Relaxed structures from a DFT study of these cases:
- pseudomorphic Ta on bare cubic TaN(100)
- Ta (Im-3m)

They can include metastable forms and reference structures, such as a clean host or a free molecule. Learned potentials proposed many of the starting structures, and made any amorphous part.

Whole layers (N3Ta4), relaxed in r2SCAN+rVV10 with the first 2 atoms held:
7
Lattice="3.1022 0 0 0 3.1022 0 0 0 26.5" pbc="T T F"
Ta 0 0 2
N 1.551 1.551 2
Ta 1.551 1.551 4.117
N 0 0 4.225
N 1.551 1.551 6.326
Ta 0 0 6.512
Ta 1.551 1.551 8.461

Whole layers (N3Ta4, net moment 0.2 μB), relaxed in r2SCAN+rVV10 with the first 2 atoms held:
7
Lattice="3.1022 0 0 0 3.1022 0 0 0 26.5" pbc="T T F"
Ta 0 0 2
N 1.551 1.551 2
N 0 0 4.157
Ta 1.551 1.551 4.174
N 1.551 1.551 6.332
Ta 0 0 6.92
Ta 0 0 9.473

Whole layers (N3Ta4), relaxed in r2SCAN+rVV10 with the first 2 atoms held:
7
Lattice="3.1022 0 0 0 3.1022 0 0 0 26.5" pbc="T T F"
Ta 0 0 2
N 1.551 1.551 2
N 0 0 4.035
Ta 1.551 1.551 4.279
Ta 0 0 6.364
N 1.551 1.551 7.207
Ta 0 1.551 8.698

Whole layers (N3Ta4), relaxed in PBEsol with the first 2 atoms held:
7
Lattice="3.1022 0 0 0 3.1022 0 0 0 26.5" pbc="T T F"
Ta 0 0 2
N 1.551 1.551 2
Ta 1.551 1.551 4.126
N 0 0 4.182
N 1.551 1.551 6.324
Ta 0 0 6.431
Ta 1.551 1.551 8.414

Whole layers (N3Ta4), relaxed in rev-vdW-DF2 with the first 2 atoms held:
7
Lattice="3.1022 0 0 0 3.1022 0 0 0 26.5" pbc="T T F"
Ta 0 0 2
N 1.551 1.551 2
Ta 1.551 1.551 4.14
N 0 0 4.22
N 1.551 1.551 6.365
Ta 0 0 6.505
Ta 1.551 1.551 8.491

Whole layers (N3Ta4), relaxed in RPBE with the first 2 atoms held:
7
Lattice="3.1022 0 0 0 3.1022 0 0 0 26.5" pbc="T T F"
Ta 0 0 2
N 1.551 1.551 2
Ta 1.551 1.551 4.154
N 0 0 4.264
N 1.551 1.551 6.425
Ta 0 0 6.587
Ta 1.551 1.551 8.592

Whole layers (N3Ta5, net moment 0.3 μB), relaxed in r2SCAN+rVV10 with the first 2 atoms held:
8
Lattice="3.1022 0 0 0 3.1022 0 0 0 26.5" pbc="T T F"
Ta 0 0 2
N 1.551 1.551 2
Ta 1.551 1.551 4.118
N 0 0 4.261
N 1.551 1.551 6.29
Ta 0 0 6.614
Ta 1.551 1.551 8.511
Ta 0 0 10.224

Whole layers (N3Ta5), relaxed in r2SCAN+rVV10 with the first 2 atoms held:
8
Lattice="3.1022 0 0 0 3.1022 0 0 0 26.5" pbc="T T F"
Ta 0 0 2
N 1.551 1.551 2
N 0 0 4.034
Ta 1.551 1.551 4.284
Ta 0 0 6.388
N 1.551 1.551 7.224
Ta 0 1.551 8.839
Ta 1.551 0 10.761

Whole layers (N3Ta5, net moment 1 μB), relaxed in r2SCAN+rVV10 with the first 2 atoms held:
8
Lattice="3.1022 0 0 0 3.1022 0 0 0 26.5" pbc="T T F"
Ta 0 0 2
N 1.551 1.551 2
N 0 0 4.207
Ta 1.551 1.551 4.153
N 1.551 1.551 6.322
Ta 0 0 6.841
Ta 0 0 9.501
Ta 1.551 1.551 11.268

Whole layers (N3Ta5), relaxed in PBEsol with the first 2 atoms held:
8
Lattice="3.1022 0 0 0 3.1022 0 0 0 26.5" pbc="T T F"
Ta 0 0 2
N 1.551 1.551 2
Ta 1.551 1.551 4.119
N 0 0 4.223
N 1.551 1.551 6.282
Ta 0 0 6.527
Ta 1.551 1.551 8.465
Ta 0 0 10.155

Whole layers (N3Ta5), relaxed in rev-vdW-DF2 with the first 2 atoms held:
8
Lattice="3.1022 0 0 0 3.1022 0 0 0 26.5" pbc="T T F"
Ta 0 0 2
N 1.551 1.551 2
Ta 1.551 1.551 4.137
N 0 0 4.267
N 1.551 1.551 6.326
Ta 0 0 6.601
Ta 1.551 1.551 8.548
Ta 0 0 10.28

Whole layers (N3Ta5), relaxed in RPBE with the first 2 atoms held:
8
Lattice="3.1022 0 0 0 3.1022 0 0 0 26.5" pbc="T T F"
Ta 0 0 2
N 1.551 1.551 2
Ta 1.551 1.551 4.154
N 0 0 4.324
N 1.551 1.551 6.392
Ta 0 0 6.691
Ta 1.551 1.551 8.672
Ta 0 0 10.474

Whole layers (N3Ta6), relaxed in r2SCAN+rVV10 with the first 2 atoms held:
9
Lattice="3.1022 0 0 0 3.1022 0 0 0 26.5" pbc="T T F"
Ta 0 0 2
N 1.551 1.551 2
N 0 0 4.042
Ta 1.551 1.551 4.272
Ta 0 0 6.366
N 1.551 1.551 7.175
Ta 0 1.551 8.829
Ta 1.55 3.102 10.747
Ta 3.101 1.551 12.404

Whole layers (N3Ta6), relaxed in PBEsol with the first 2 atoms held:
9
Lattice="3.1022 0 0 0 3.1022 0 0 0 26.5" pbc="T T F"
Ta 0 0 2
N 1.551 1.551 2
Ta 1.55 1.55 4.122
N 3.101 3.101 4.212
N 1.548 1.548 6.295
Ta 3.1 3.1 6.537
Ta 1.549 1.549 8.473
Ta 3.099 3.099 10.174
Ta 1.548 1.548 11.805

Whole layers (N3Ta6), relaxed in rev-vdW-DF2 with the first 2 atoms held:
9
Lattice="3.1022 0 0 0 3.1022 0 0 0 26.5" pbc="T T F"
Ta 0 0 2
N 1.551 1.551 2
Ta 1.551 1.551 4.14
N 0 0 4.254
N 1.551 1.551 6.336
Ta 3.102 3.102 6.614
Ta 1.551 1.551 8.553
Ta 0 0 10.286
Ta 1.551 1.551 11.954

Whole layers (N3Ta6), relaxed in RPBE with the first 2 atoms held:
9
Lattice="3.1022 0 0 0 3.1022 0 0 0 26.5" pbc="T T F"
Ta 0 0 2
N 1.551 1.551 2
Ta 1.169 1.169 4.258
N 2.705 2.705 4.752
N 1.154 1.154 6.625
Ta 2.71 2.71 6.973
Ta 1.153 1.153 8.966
Ta 2.703 2.703 10.761
Ta 1.149 1.149 12.492

Whole layers (N3Ta6, net moment 0.3 μB), relaxed in r2SCAN+rVV10 with the first 2 atoms held:
9
Lattice="3.1022 0 0 0 3.1022 0 0 0 26.5" pbc="T T F"
Ta 0 0 2
N 1.551 1.551 2
Ta 1.551 1.551 4.119
N 0 0 4.249
N 1.551 1.551 6.301
Ta 0 0 6.624
Ta 1.551 1.551 8.522
Ta 0 0 10.24
Ta 1.551 1.551 11.91

Whole layers (N3Ta6), relaxed in r2SCAN+rVV10 with the first 2 atoms held:
9
Lattice="3.1022 0 0 0 3.1022 0 0 0 26.5" pbc="T T F"
Ta 0 0 2
N 1.551 1.551 2
Ta 1.181 1.181 4.097
N 2.72 2.72 4.36
N 1.187 1.187 6.323
Ta 2.747 2.747 6.659
Ta 1.175 1.175 8.575
Ta 2.718 2.718 10.287
Ta 1.157 1.157 11.943
